Relaxed structures from a DFT study of SO2 adsorbed on α-cristobalite SiO2(101) with 2.4 OSiMe3 and 2.4 OH per nm²

They can include metastable forms and reference structures, such as a clean host or a free molecule. Learned potentials proposed many of the starting structures, and made any amorphous part.

A slab (C12H48O66SSi36), relaxed in r2SCAN+rVV10 with the first 40 atoms held:
163
Lattice="12.8567 0 0 -2.0524 12.6918 0 0 0 29" pbc="T T F"
H 7.08 2.814 5
H 3.353 5.987 5
H -0.375 9.16 5
H 8.755 12.333 5
H 1.73 0.184 5.474
H 10.859 3.357 5.474
H 7.132 6.53 5.474
H 3.405 9.703 5.474
O 5.86 1.102 6.332
O 2.133 4.275 6.332
O 11.262 7.448 6.332
O 7.535 10.621 6.332
Si 6.589 2.542 6.355
Si 2.862 5.715 6.355
Si -0.866 8.888 6.355
Si 8.264 12.061 6.355
Si 2.254 0.294 6.843
O 9.267 0.518 6.773
Si 11.383 3.467 6.843
O 5.539 3.691 6.773
Si 7.656 6.64 6.843
O 1.812 6.864 6.773
Si 3.929 9.813 6.843
O 10.941 10.037 6.773
O 0 2.816 6.898
O 9.129 5.989 6.898
O 5.402 9.162 6.898
O 1.675 12.335 6.898
Si 5.232 0.017 7.345
O 2.383 1.84 7.29
Si 1.505 3.19 7.345
O 11.512 5.013 7.29
Si 10.634 6.363 7.345
O 7.785 8.186 7.29
Si 6.907 9.536 7.345
O 4.058 11.358 7.29
O 7.806 2.577 7.414
O 4.078 5.75 7.414
O 0.351 8.923 7.414
O 9.48 12.096 7.414
Si 9.105 1.724 7.832
Si 5.376 4.89 7.846
Si 1.65 8.067 7.841
O 10.411 2.672 7.866
O 6.681 5.844 7.866
O 2.955 9.018 7.866
Si 10.776 11.236 7.851
O -0.772 12.187 7.866
O 5.288 0.637 8.835
O 1.543 3.807 8.844
O 10.685 6.998 8.83
O 6.908 10.141 8.856
O 8.886 1.126 9.307
O 5.177 4.277 9.325
O 1.446 7.475 9.326
O 10.559 10.648 9.34
O 9.555 5.089 10.194
O 2.094 11.427 10.226
Si 4.823 0.204 10.315
O 0.472 1.894 10.263
Si 1.112 3.377 10.341
Si 10.225 6.559 10.314
O 5.834 8.248 10.301
Si 6.481 9.727 10.364
O 11.087 0.576 10.671
Si 9.598 1.184 10.749
O 7.359 3.732 10.747
Si 5.856 4.32 10.791
O 3.612 6.932 10.761
Si 2.115 7.524 10.794
O -0.139 10.098 10.752
Si -1.645 10.682 10.819
O 3.713 1.243 10.851
O 0.004 4.396 10.927
O 9.127 7.599 10.873
O 5.395 10.76 10.979
Si 8.858 4.076 11.249
O 6.07 0.242 11.332
Si 12.552 0.898 11.279
O 9.704 2.7 11.311
O 2.378 3.431 11.342
O 5.941 5.838 11.339
O 11.486 6.577 11.317
Si 5.101 7.223 11.32
Si 1.356 10.425 11.258
O 2.177 9.044 11.359
O 7.757 9.774 11.351
O -1.55 12.195 11.392
O 8.699 0.294 11.734
Si 3.619 2.52 11.841
O 4.969 3.408 11.782
O 1.227 6.615 11.775
O 10.332 9.77 11.813
Si -0.114 5.716 11.859
Si 8.989 8.868 11.872
Si 5.299 12.106 11.873
O 8.908 4.696 12.747
O 12.485 1.525 12.771
O 5.125 7.778 12.832
O 1.355 11.08 12.76
H 12.147 2.419 12.881
H 8.392 5.487 12.929
H 0.995 11.969 12.872
H 4.402 8.3 13.206
O 3.387 1.964 13.332
O -0.311 5.288 13.394
O 8.745 8.337 13.361
H 7.755 2.319 13.501
O 5.141 11.834 13.455
H -0.005 8.325 13.607
H 11.122 8.072 13.858
H 6.134 1.877 14.032
H 6.65 6.18 14.142
H 6.199 9.681 14.139
H 10.074 0.972 14.215
H 3.672 4.938 14.152
H 7.987 11.91 14.156
C 7.188 1.868 14.318
C -0.754 7.962 14.318
O 3.053 8.976 14.275
H 0.857 3.427 14.504
Si 7.783 0.136 14.673
C 9.654 0.086 14.695
H 5.125 4.081 14.665
Si -0.342 6.211 14.792
Si 8.02 8.13 14.838
Si 3.17 2.606 14.857
C 4.068 4.237 14.892
H 2.093 6.599 14.92
S 2.661 10.233 14.873
H 0.881 1.747 15.04
H 8.114 5.623 14.995
C 7.345 6.397 14.957
C 6.659 9.367 15.074
H 7.31 2.519 15.189
C 1.347 2.725 15.18
H -0.707 8.62 15.187
H 10.288 5.326 15.412
C 1.325 6.252 15.612
H 7.052 10.251 15.577
H 10.044 0.046 15.715
H 5.873 8.942 15.704
O 1.559 10.188 15.796
H 3.57 0.4 15.919
H 4.002 4.721 15.869
C 11.275 5.346 15.877
H 6.768 6.314 15.883
H 5.001 1.438 16.044
H 11.593 4.309 16.014
H 1.631 5.292 16.022
C 3.913 1.425 16.085
H 9.728 9.424 16.062
H 1.155 3.047 16.207
H 10.075 7.699 16.198
C 9.276 8.436 16.176
C 5.05 12.244 16.309
H 1.286 6.975 16.433
H 3.964 12.319 16.37
H 5.335 11.217 16.537
H 11.187 5.8 16.866
H 7.511 0.188 17.1
H 3.617 1.705 17.099
H 8.771 8.413 17.147

A slab (C12H48O66SSi36), relaxed in r2SCAN+rVV10 with the first 40 atoms held:
163
Lattice="12.8567 0 0 -2.0524 12.6918 0 0 0 29" pbc="T T F"
H 7.08 2.814 5
H 3.353 5.987 5
H -0.375 9.16 5
H 8.755 12.333 5
H 1.73 0.184 5.474
H 10.859 3.357 5.474
H 7.132 6.53 5.474
H 3.405 9.703 5.474
O 5.86 1.102 6.332
O 2.133 4.275 6.332
O 11.262 7.448 6.332
O 7.535 10.621 6.332
Si 6.589 2.542 6.355
Si 2.862 5.715 6.355
Si -0.866 8.888 6.355
Si 8.264 12.061 6.355
Si 2.254 0.294 6.843
O 9.267 0.518 6.773
Si 11.383 3.467 6.843
O 5.539 3.691 6.773
Si 7.656 6.64 6.843
O 1.812 6.864 6.773
Si 3.929 9.813 6.843
O 10.941 10.037 6.773
O 0 2.816 6.898
O 9.129 5.989 6.898
O 5.402 9.162 6.898
O 1.675 12.335 6.898
Si 5.232 0.017 7.345
O 2.383 1.84 7.29
Si 1.505 3.19 7.345
O 11.512 5.013 7.29
Si 10.634 6.363 7.345
O 7.785 8.186 7.29
Si 6.907 9.536 7.345
O 4.058 11.358 7.29
O 7.806 2.577 7.414
O 4.078 5.75 7.414
O 0.351 8.923 7.414
O 9.48 12.096 7.414
Si 9.104 1.724 7.832
Si 5.376 4.89 7.846
Si 1.649 8.067 7.841
O 10.411 2.672 7.866
O 6.681 5.844 7.866
O 2.955 9.018 7.866
Si 10.776 11.236 7.851
O -0.773 12.187 7.866
O 5.287 0.639 8.834
O 1.544 3.808 8.844
O 10.685 6.997 8.831
O 6.905 10.142 8.855
O 8.883 1.127 9.306
O 5.176 4.278 9.325
O 1.444 7.475 9.325
O 10.56 10.649 9.34
O 9.541 5.097 10.196
O 2.082 11.435 10.224
Si 4.815 0.21 10.312
O 0.458 1.901 10.258
Si 1.104 3.382 10.338
Si 10.216 6.564 10.313
O 5.822 8.255 10.299
Si 6.472 9.732 10.363
O 11.079 0.575 10.675
Si 9.592 1.188 10.75
O 3.706 1.253 10.844
O 7.351 3.732 10.756
Si 5.849 4.323 10.793
O 3.604 6.929 10.765
Si 2.109 7.528 10.794
O -0.144 10.099 10.764
Si -1.649 10.687 10.821
O -0.003 4.407 10.915
O 9.121 7.611 10.864
O 5.387 10.769 10.974
O 6.059 0.247 11.333
Si 12.545 0.903 11.277
O 9.701 2.706 11.307
O 2.365 3.433 11.346
Si 8.851 4.08 11.252
O 5.937 5.844 11.337
O 11.473 6.58 11.322
Si 5.094 7.227 11.319
Si 1.353 10.429 11.26
O 2.178 9.05 11.354
O 7.746 9.779 11.352
O -1.552 12.203 11.388
O 8.688 0.304 11.735
Si 3.608 2.524 11.841
O 4.956 3.417 11.785
O 1.215 6.626 11.776
O 10.322 9.781 11.815
Si -0.122 5.721 11.856
Si 8.981 8.875 11.869
Si 5.289 12.113 11.871
O 12.479 1.53 12.769
O 8.904 4.698 12.75
O 5.118 7.785 12.829
O 1.362 11.083 12.763
H 12.136 2.422 12.88
H 8.379 5.481 12.938
H 1.012 11.975 12.877
H 4.388 8.297 13.205
O 3.377 1.961 13.329
O -0.315 5.281 13.388
O 8.738 8.338 13.356
H 7.719 2.331 13.485
O 5.133 11.842 13.454
H -0.02 8.31 13.622
H 11.103 8.061 13.853
H 6.103 1.883 14.024
H 6.633 6.196 14.127
H 6.194 9.696 14.114
H 7.983 11.965 14.141
H 10.046 1.026 14.23
H 3.628 4.934 14.16
C 7.158 1.881 14.306
C -0.778 7.946 14.323
O 3.024 8.945 14.273
H 0.829 3.408 14.503
C 9.637 0.126 14.694
Si 7.766 0.155 14.668
H 5.089 4.088 14.671
Si -0.377 6.191 14.793
Si 8.005 8.142 14.83
Si 3.146 2.596 14.856
C 4.03 4.235 14.898
S 2.655 10.207 14.876
H 0.859 1.724 15.025
H 8.082 5.638 15.007
C 7.318 6.415 14.951
H 2.052 6.588 14.984
C 6.654 9.394 15.052
H 7.28 2.535 15.174
C 1.321 2.702 15.174
H -0.738 8.601 15.196
H 10.242 5.297 15.344
H 7.056 10.282 15.539
H 10.025 0.074 15.714
C 1.27 6.226 15.653
H 5.868 8.985 15.693
C 11.214 5.314 15.838
O 1.545 10.181 15.792
H 3.556 0.39 15.912
H 3.958 4.715 15.876
H 6.725 6.341 15.868
H 4.98 1.437 16.047
H 11.531 4.276 15.972
C 3.892 1.417 16.083
H 1.572 5.26 16.053
H 9.718 9.427 16.057
H 1.126 3.015 16.203
H 10.048 7.699 16.205
C 9.255 8.444 16.174
C 5.038 12.262 16.306
H 3.951 12.312 16.361
H 1.208 6.934 16.485
H 5.347 11.245 16.544
H 11.097 5.757 16.828
H 7.481 0.224 17.092
H 3.589 1.691 17.097
H 8.745 8.432 17.141

A slab (C12H48O66SSi36), relaxed in r2SCAN+rVV10 with the first 40 atoms held:
163
Lattice="12.8567 0 0 -2.0524 12.6918 0 0 0 29" pbc="T T F"
H 7.08 2.814 5
H 3.353 5.987 5
H -0.375 9.16 5
H 8.755 12.333 5
H 1.73 0.184 5.474
H 10.859 3.357 5.474
H 7.132 6.53 5.474
H 3.405 9.703 5.474
O 5.86 1.102 6.332
O 2.133 4.275 6.332
O 11.262 7.448 6.332
O 7.535 10.621 6.332
Si 6.589 2.542 6.355
Si 2.862 5.715 6.355
Si -0.866 8.888 6.355
Si 8.264 12.061 6.355
Si 2.254 0.294 6.843
O 9.267 0.518 6.773
Si 11.383 3.467 6.843
O 5.539 3.691 6.773
Si 7.656 6.64 6.843
O 1.812 6.864 6.773
Si 3.929 9.813 6.843
O 10.941 10.037 6.773
O 0 2.816 6.898
O 9.129 5.989 6.898
O 5.402 9.162 6.898
O 1.675 12.335 6.898
Si 5.232 0.017 7.345
O 2.383 1.84 7.29
Si 1.505 3.19 7.345
O 11.512 5.013 7.29
Si 10.634 6.363 7.345
O 7.785 8.186 7.29
Si 6.907 9.536 7.345
O 4.058 11.358 7.29
O 7.806 2.577 7.414
O 4.078 5.75 7.414
O 0.351 8.923 7.414
O 9.48 12.096 7.414
Si 9.105 1.724 7.832
Si 5.376 4.89 7.846
Si 1.65 8.067 7.841
O 10.411 2.672 7.866
O 6.681 5.844 7.866
O 2.955 9.019 7.866
Si 10.776 11.236 7.851
O -0.773 12.187 7.866
O 5.288 0.638 8.834
O 1.542 3.807 8.844
O 10.686 6.998 8.83
O 6.907 10.141 8.856
O 8.886 1.127 9.307
O 5.177 4.277 9.325
O 1.447 7.475 9.326
O 10.56 10.648 9.34
O 9.553 5.092 10.194
O 2.092 11.43 10.225
Si 4.822 0.207 10.314
O 0.47 1.897 10.264
Si 1.111 3.379 10.342
Si 10.224 6.561 10.313
O 5.832 8.251 10.301
Si 6.48 9.729 10.364
O 11.086 0.577 10.673
Si 9.597 1.185 10.75
O 7.358 3.732 10.747
Si 5.856 4.321 10.791
O 3.611 6.931 10.762
Si 2.115 7.526 10.794
O -0.139 10.099 10.755
Si -1.645 10.683 10.819
O 3.712 1.246 10.85
O 0.005 4.4 10.928
O 9.126 7.602 10.87
O 5.394 10.764 10.978
Si 8.858 4.078 11.249
O 6.069 0.244 11.332
Si 12.551 0.9 11.28
O 9.704 2.702 11.309
O 2.378 3.433 11.343
O 5.942 5.84 11.337
O 11.484 6.579 11.318
Si 5.101 7.223 11.32
Si 1.356 10.426 11.258
O 2.18 9.046 11.357
O 7.756 9.776 11.351
O -1.549 12.197 11.391
O 8.697 0.298 11.736
Si 3.619 2.522 11.842
O 4.968 3.41 11.783
O 1.225 6.62 11.776
O 10.331 9.773 11.814
Si -0.114 5.72 11.86
Si 8.988 8.87 11.871
Si 5.297 12.109 11.873
O 8.907 4.697 12.747
O 12.484 1.524 12.773
O 5.125 7.776 12.833
O 1.358 11.081 12.76
H 12.147 2.419 12.884
H 8.391 5.488 12.929
H 1.002 11.971 12.873
H 4.406 8.305 13.205
O 3.387 1.965 13.332
O -0.311 5.293 13.395
O 8.744 8.337 13.359
H 7.76 2.32 13.504
O 5.139 11.836 13.455
H -0.006 8.331 13.606
H 11.121 8.076 13.859
H 6.138 1.881 14.036
H 6.648 6.183 14.148
H 6.204 9.689 14.131
H 7.987 11.911 14.149
H 10.076 0.972 14.222
H 3.675 4.939 14.154
C 7.192 1.87 14.321
C -0.755 7.967 14.318
O 3.057 8.981 14.274
H 0.856 3.432 14.505
Si 7.784 0.136 14.674
C 9.655 0.083 14.695
H 5.126 4.08 14.669
Si -0.342 6.216 14.793
Si 8.02 8.133 14.837
Si 3.169 2.607 14.858
C 4.069 4.238 14.894
H 2.095 6.603 14.92
S 2.659 10.236 14.874
H 0.878 1.752 15.041
H 8.116 5.628 14.997
C 7.346 6.4 14.961
C 6.656 9.37 15.068
H 7.317 2.519 15.192
C 1.345 2.729 15.181
H -0.707 8.626 15.187
H 10.288 5.333 15.415
C 1.325 6.258 15.613
H 7.046 10.251 15.579
H 10.046 0.034 15.715
H 5.865 8.942 15.69
O 1.554 10.186 15.794
H 3.564 0.402 15.921
H 4.001 4.721 15.871
C 11.276 5.353 15.879
H 6.773 6.319 15.889
H 4.997 1.436 16.042
H 11.594 4.316 16.017
H 1.631 5.299 16.025
C 3.909 1.425 16.085
H 9.727 9.434 16.054
H 1.155 3.052 16.207
H 10.074 7.71 16.201
C 9.275 8.446 16.174
C 5.05 12.243 16.309
H 1.288 6.984 16.431
H 3.965 12.323 16.372
H 5.33 11.214 16.535
H 11.189 5.809 16.868
H 7.515 0.184 17.101
H 3.616 1.708 17.1
H 8.769 8.429 17.144

A slab (C12H48O66SSi36), relaxed in r2SCAN+rVV10 with the first 40 atoms held:
163
Lattice="12.8567 0 0 -2.0524 12.6918 0 0 0 29" pbc="T T F"
H 7.08 2.814 5
H 3.353 5.987 5
H -0.375 9.16 5
H 8.755 12.333 5
H 1.73 0.184 5.474
H 10.859 3.357 5.474
H 7.132 6.53 5.474
H 3.405 9.703 5.474
O 5.86 1.102 6.332
O 2.133 4.275 6.332
O 11.262 7.448 6.332
O 7.535 10.621 6.332
Si 6.589 2.542 6.355
Si 2.862 5.715 6.355
Si -0.866 8.888 6.355
Si 8.264 12.061 6.355
Si 2.254 0.294 6.843
O 9.267 0.518 6.773
Si 11.383 3.467 6.843
O 5.539 3.691 6.773
Si 7.656 6.64 6.843
O 1.812 6.864 6.773
Si 3.929 9.813 6.843
O 10.941 10.037 6.773
O 0 2.816 6.898
O 9.129 5.989 6.898
O 5.402 9.162 6.898
O 1.675 12.335 6.898
Si 5.232 0.017 7.345
O 2.383 1.84 7.29
Si 1.505 3.19 7.345
O 11.512 5.013 7.29
Si 10.634 6.363 7.345
O 7.785 8.186 7.29
Si 6.907 9.536 7.345
O 4.058 11.358 7.29
O 7.806 2.577 7.414
O 4.078 5.75 7.414
O 0.351 8.923 7.414
O 9.48 12.096 7.414
Si 9.104 1.722 7.835
Si 5.377 4.892 7.846
Si 1.649 8.067 7.836
O 10.41 2.672 7.867
O 6.681 5.846 7.865
O 2.956 9.016 7.865
Si 10.78 11.234 7.852
O -0.777 12.195 7.866
O 5.267 0.642 8.833
O 10.664 7.008 8.827
O 6.944 10.16 8.841
O 1.511 3.803 8.851
O 8.889 1.12 9.311
O 5.19 4.296 9.334
O 1.432 7.454 9.308
O 10.613 10.625 9.341
O 9.639 5.082 10.249
O 5.878 8.24 10.248
Si 4.831 0.216 10.33
Si 10.261 6.573 10.327
Si 6.509 9.724 10.335
O 2.107 11.441 10.252
O 0.486 1.93 10.358
Si 1.136 3.412 10.376
O 3.656 6.897 10.634
O 11.104 0.58 10.661
O 7.398 3.775 10.716
Si 2.172 7.521 10.739
Si 9.602 1.163 10.753
Si 5.887 4.335 10.792
O -0.089 10.088 10.836
Si -1.596 10.662 10.823
O 3.745 1.264 10.895
O 9.15 7.58 10.925
O 5.4 10.739 10.925
O 0.046 4.427 11.01
O 6.125 0.261 11.293
Si 12.559 0.879 11.295
O 9.703 2.673 11.328
O 2.441 3.479 11.318
Si 8.89 4.068 11.266
O 11.561 6.651 11.275
Si 5.114 7.224 11.251
O 2.292 9.041 11.27
O 7.774 9.772 11.334
Si 1.431 10.412 11.309
O 5.954 5.85 11.37
O -1.535 12.184 11.381
O 8.733 0.244 11.742
O 5.027 3.414 11.79
O 1.306 6.645 11.771
O 10.349 9.774 11.817
Si 5.312 12.076 11.838
Si 3.657 2.555 11.863
Si -0.063 5.795 11.874
Si 9.001 8.878 11.886
O 12.457 1.398 12.841
O 8.913 4.65 12.777
O 5.027 7.832 12.753
O 1.545 10.972 12.814
H 4.624 8.698 12.873
H 12.07 2.259 13.026
H 8.414 5.451 12.966
H 0.846 11.501 13.22
O 3.399 2.087 13.374
O -0.304 5.5 13.436
O 8.732 8.407 13.392
O 5.116 11.689 13.383
H -0.019 8.607 13.453
H 7.598 2.116 13.613
H 11.156 8.304 13.9
H 5.908 1.737 13.954
H 3.908 5.066 14.137
C -0.672 8.24 14.25
H 9.8 0.338 14.326
H 6.886 6.051 14.328
H 6.328 9.864 14.329
C 6.921 1.68 14.354
H 0.954 3.722 14.373
O -0.492 12.089 14.388
H 2.259 6.958 14.498
S -1.916 11.999 14.61
H 5.278 4.089 14.664
Si 5.364 12.62 14.75
Si -0.159 6.52 14.753
Si 3.208 2.785 14.872
C 4.238 4.341 14.886
Si 8.054 8.153 14.884
H 8.475 5.664 15.036
C 1.395 3.087 15.143
C 7.629 6.351 15.075
H 5.621 8.464 15.127
H -0.553 8.922 15.097
C 6.487 9.127 15.116
H 0.863 2.135 15.153
H 6.974 2.313 15.244
C 7.179 12.628 15.17
C 1.609 6.643 15.317
H 7.578 11.641 15.404
H 1.999 5.711 15.72
H 3.271 11.806 15.742
H 10.578 5.731 15.754
O 10.446 12.554 15.84
H 4.214 4.838 15.859
H 9.429 0.582 16.03
H 7.149 6.217 16.048
H 3.313 0.629 16.061
H 1.226 3.561 16.113
C 11.621 5.775 16.073
H 1.68 7.403 16.102
H 10.225 8.166 16.131
H 6.521 9.657 16.07
H 9.474 9.767 16.114
C 4.31 11.851 16.072
H 4.864 1.47 16.188
C 3.784 1.606 16.184
C 9.275 8.694 16.183
H 11.943 4.753 16.284
H 4.635 10.832 16.282
H 11.667 6.341 17.006
H 4.344 12.416 17.006
H 3.493 1.99 17.166
H 8.845 8.513 17.172

A slab (C12H48O66SSi36), relaxed in r2SCAN+rVV10 with the first 40 atoms held:
163
Lattice="12.8567 0 0 -2.0524 12.6918 0 0 0 29" pbc="T T F"
H 7.08 2.814 5
H 3.353 5.987 5
H -0.375 9.16 5
H 8.755 12.333 5
H 1.73 0.184 5.474
H 10.859 3.357 5.474
H 7.132 6.53 5.474
H 3.405 9.703 5.474
O 5.86 1.102 6.332
O 2.133 4.275 6.332
O 11.262 7.448 6.332
O 7.535 10.621 6.332
Si 6.589 2.542 6.355
Si 2.862 5.715 6.355
Si -0.866 8.888 6.355
Si 8.264 12.061 6.355
Si 2.254 0.294 6.843
O 9.267 0.518 6.773
Si 11.383 3.467 6.843
O 5.539 3.691 6.773
Si 7.656 6.64 6.843
O 1.812 6.864 6.773
Si 3.929 9.813 6.843
O 10.941 10.037 6.773
O 0 2.816 6.898
O 9.129 5.989 6.898
O 5.402 9.162 6.898
O 1.675 12.335 6.898
Si 5.232 0.017 7.345
O 2.383 1.84 7.29
Si 1.505 3.19 7.345
O 11.512 5.013 7.29
Si 10.634 6.363 7.345
O 7.785 8.186 7.29
Si 6.907 9.536 7.345
O 4.058 11.358 7.29
O 7.806 2.577 7.414
O 4.078 5.75 7.414
O 0.351 8.923 7.414
O 9.48 12.096 7.414
Si 9.104 1.724 7.832
Si 5.376 4.89 7.847
Si 1.649 8.067 7.843
O 10.411 2.671 7.865
O 6.681 5.844 7.866
O 2.956 9.017 7.866
Si 10.776 11.236 7.852
O -0.772 12.187 7.866
O 5.283 0.644 8.831
O 1.556 3.805 8.843
O 10.68 6.997 8.831
O 6.909 10.136 8.856
O 8.876 1.129 9.306
O 5.176 4.284 9.329
O 1.438 7.491 9.334
O 10.567 10.648 9.343
O 9.531 5.099 10.198
O 2.103 11.428 10.226
Si 4.823 0.213 10.312
O 0.463 1.894 10.252
Si 1.108 3.373 10.333
Si 10.208 6.564 10.313
O 5.817 8.262 10.319
Si 6.475 9.737 10.366
O 11.078 0.583 10.659
Si 9.59 1.191 10.748
O 3.704 1.243 10.848
O 7.342 3.741 10.774
Si 5.838 4.327 10.804
O 3.595 6.944 10.771
Si 2.099 7.534 10.805
O -0.137 10.117 10.78
Si -1.649 10.691 10.828
O -0.004 4.406 10.886
O 9.118 7.613 10.868
O 5.39 10.779 10.962
O 6.074 0.265 11.321
Si 12.538 0.906 11.273
O 9.7 2.709 11.302
Si 8.847 4.082 11.259
O 11.47 6.576 11.317
Si 5.084 7.235 11.336
Si 1.361 10.446 11.273
O 2.357 3.424 11.354
O 5.915 5.846 11.357
O 2.159 9.047 11.397
O 7.749 9.784 11.356
O -1.564 12.205 11.397
O 8.698 0.304 11.739
Si 3.603 2.514 11.847
O 4.945 3.414 11.788
Si -0.129 5.707 11.839
O 1.205 6.622 11.784
O 10.327 9.775 11.819
Si 8.98 8.876 11.875
Si 5.295 12.12 11.868
O 12.465 1.541 12.761
O 8.916 4.696 12.758
O 1.398 11.108 12.768
H 12.095 2.423 12.871
O 5.099 7.765 12.857
H 1.087 12.011 12.905
H 8.365 5.457 12.965
H 4.501 8.44 13.204
O 3.374 1.946 13.333
O -0.332 5.234 13.363
O 8.734 8.337 13.362
O 5.125 11.826 13.437
H 7.603 2.287 13.495
H -0.284 8.235 13.512
H 10.904 7.889 13.934
H 5.985 1.838 14.03
H 6.622 6.182 14.08
H 3.649 4.907 14.177
H 6.245 9.767 14.154
H 9.919 1.078 14.313
C 7.037 1.844 14.318
C -0.931 7.851 14.306
H 7.939 12.015 14.299
H 0.84 3.394 14.49
O 3.481 9.42 14.482
Si 7.662 0.126 14.697
H 5.1 4.058 14.704
S 2.064 9.508 14.749
C 9.532 0.179 14.798
Si -0.414 6.126 14.771
Si 7.993 8.123 14.833
Si 3.15 2.569 14.868
C 4.039 4.205 14.919
C 7.283 6.401 14.922
H 2.025 6.554 14.862
H 0.852 1.722 15.043
H 8.044 5.622 15.006
C 6.691 9.412 15.081
H 7.153 2.508 15.18
C 1.323 2.698 15.176
H -0.858 8.537 15.152
H 10.261 5.156 15.393
C 1.264 6.23 15.577
H 7.124 10.27 15.596
H 5.879 9.026 15.702
H 9.878 0.185 15.835
H 6.663 6.332 15.821
O 1.657 10.362 15.833
H 3.532 0.353 15.911
H 3.959 4.684 15.898
C 11.249 5.204 15.856
H 11.601 4.177 15.985
H 1.594 5.283 16
C 3.865 1.377 16.097
H 4.953 1.383 16.098
H 9.747 9.305 16.12
H 3.79 11.955 16.144
H 1.129 3.029 16.2
C 9.235 8.344 16.203
H 9.986 7.558 16.25
C 4.855 12.152 16.261
H 1.229 6.961 16.391
H 5.329 11.222 16.572
H 11.148 5.649 16.849
H 7.028 0.185 17.07
H 3.532 1.646 17.103
H 8.692 8.343 17.154

A slab (C12H48O66SSi36), relaxed in r2SCAN+rVV10 with the first 40 atoms held:
163
Lattice="12.8567 0 0 -2.0524 12.6918 0 0 0 29" pbc="T T F"
H 7.08 2.814 5
H 3.353 5.987 5
H -0.375 9.16 5
H 8.755 12.333 5
H 1.73 0.184 5.474
H 10.859 3.357 5.474
H 7.132 6.53 5.474
H 3.405 9.703 5.474
O 5.86 1.102 6.332
O 2.133 4.275 6.332
O 11.262 7.448 6.332
O 7.535 10.621 6.332
Si 6.589 2.542 6.355
Si 2.862 5.715 6.355
Si -0.866 8.888 6.355
Si 8.264 12.061 6.355
Si 2.254 0.294 6.843
O 9.267 0.518 6.773
Si 11.383 3.467 6.843
O 5.539 3.691 6.773
Si 7.656 6.64 6.843
O 1.812 6.864 6.773
Si 3.929 9.813 6.843
O 10.941 10.037 6.773
O 0 2.816 6.898
O 9.129 5.989 6.898
O 5.402 9.162 6.898
O 1.675 12.335 6.898
Si 5.232 0.017 7.345
O 2.383 1.84 7.29
Si 1.505 3.19 7.345
O 11.512 5.013 7.29
Si 10.634 6.363 7.345
O 7.785 8.186 7.29
Si 6.907 9.536 7.345
O 4.058 11.358 7.29
O 7.806 2.577 7.414
O 4.078 5.75 7.414
O 0.351 8.923 7.414
O 9.48 12.096 7.414
Si 9.103 1.721 7.839
Si 5.376 4.891 7.846
Si 1.647 8.07 7.835
O 10.41 2.671 7.867
O 6.681 5.844 7.866
O 2.958 9.014 7.865
Si 10.778 11.235 7.853
O -0.774 12.19 7.865
O 5.287 0.637 8.837
O 10.685 6.996 8.828
O 6.961 10.141 8.847
O 1.502 3.802 8.855
O 8.886 1.12 9.317
O 5.174 4.289 9.329
O 1.41 7.496 9.319
O 10.59 10.641 9.344
O 9.631 5.064 10.238
O 2.132 11.393 10.209
Si 4.844 0.174 10.316
O 0.476 1.894 10.313
Si 10.267 6.55 10.319
O 5.906 8.207 10.259
Si 6.533 9.692 10.339
Si 1.122 3.374 10.371
O 3.639 6.947 10.6
O 11.09 0.576 10.68
O 7.379 3.78 10.707
Si 9.592 1.16 10.766
Si 5.862 4.317 10.791
Si 2.145 7.529 10.752
O -0.103 10.102 10.784
Si -1.613 10.673 10.826
O 3.731 1.188 10.894
O 9.154 7.569 10.887
O 5.412 10.713 10.904
O 0.036 4.371 11.046
O 6.11 0.207 11.317
Si 12.55 0.883 11.308
O 9.668 2.668 11.349
O 2.434 3.419 11.311
Si 8.869 4.07 11.266
O 11.555 6.605 11.284
Si 5.091 7.22 11.252
Si 1.4 10.423 11.286
O 5.886 5.822 11.39
O 2.215 9.027 11.371
O 7.781 9.745 11.357
O -1.546 12.184 11.403
O 1.31 6.587 11.745
O 8.717 0.236 11.753
Si 3.649 2.495 11.845
O 5.02 3.349 11.767
O 10.356 9.752 11.808
Si 5.322 12.034 11.829
Si -0.067 5.755 11.887
Si 9.02 8.844 11.88
O 12.466 1.475 12.816
O 8.878 4.668 12.771
O 4.974 7.82 12.75
O 1.45 11.091 12.768
H 12.1 2.355 12.94
H 8.507 5.541 12.93
H 4.595 8.691 12.897
H 1.113 11.989 12.864
H 0.097 8.607 13.308
O 3.406 1.993 13.352
O 8.778 8.3 13.361
O 5.143 11.598 13.369
O -0.281 5.513 13.464
H 11.3 8.307 13.833
H 5.979 1.652 13.901
H 7.71 2.012 13.893
H 4.082 4.939 14.135
H 2.439 6.967 14.238
C -0.515 8.28 14.151
H 1.049 3.795 14.327
C 6.906 1.538 14.465
H 6.402 9.715 14.468
H 5.388 3.896 14.688
Si 0.026 6.592 14.713
H 7.333 5.891 14.848
Si 5.261 12.456 14.774
H 7.709 12.461 14.762
Si 3.233 2.709 14.853
C 4.358 4.197 14.888
H 5.825 8.112 14.906
Si 8.274 8.169 14.939
H -0.389 9.023 14.942
H 0.855 2.19 15.032
C 1.437 3.113 15.083
H 9.078 5.784 15.114
C 1.844 6.668 15.104
C 6.573 8.87 15.137
H 6.81 2.086 15.405
C 8.182 6.356 15.359
H 1.47 10.997 15.361
H 2.23 5.719 15.47
C 6.943 12.305 15.527
H 9.682 10.08 15.642
O 4.075 11.835 15.768
H 4.337 4.695 15.861
H 2.015 7.407 15.892
S 3.656 10.248 15.946
H 4.644 0.995 16.027
C 9.484 9.076 16.027
H 7.122 11.343 16.003
H 1.268 3.563 16.065
H 10.876 6.065 16.092
H 10.438 8.56 16.119
H 2.917 0.679 16.181
C 3.673 1.468 16.158
C -0.9 5.986 16.206
H 6.399 9.194 16.165
H 9.123 0.391 16.285
C 1.925 10.602 16.268
H -0.663 4.94 16.408
H 7.999 6.244 16.432
H 1.465 9.656 16.548
H 9.063 9.183 17.03
H 3.662 1.952 17.139
H -0.616 6.567 17.087
H 1.882 11.311 17.093
O 4.198 9.787 17.227
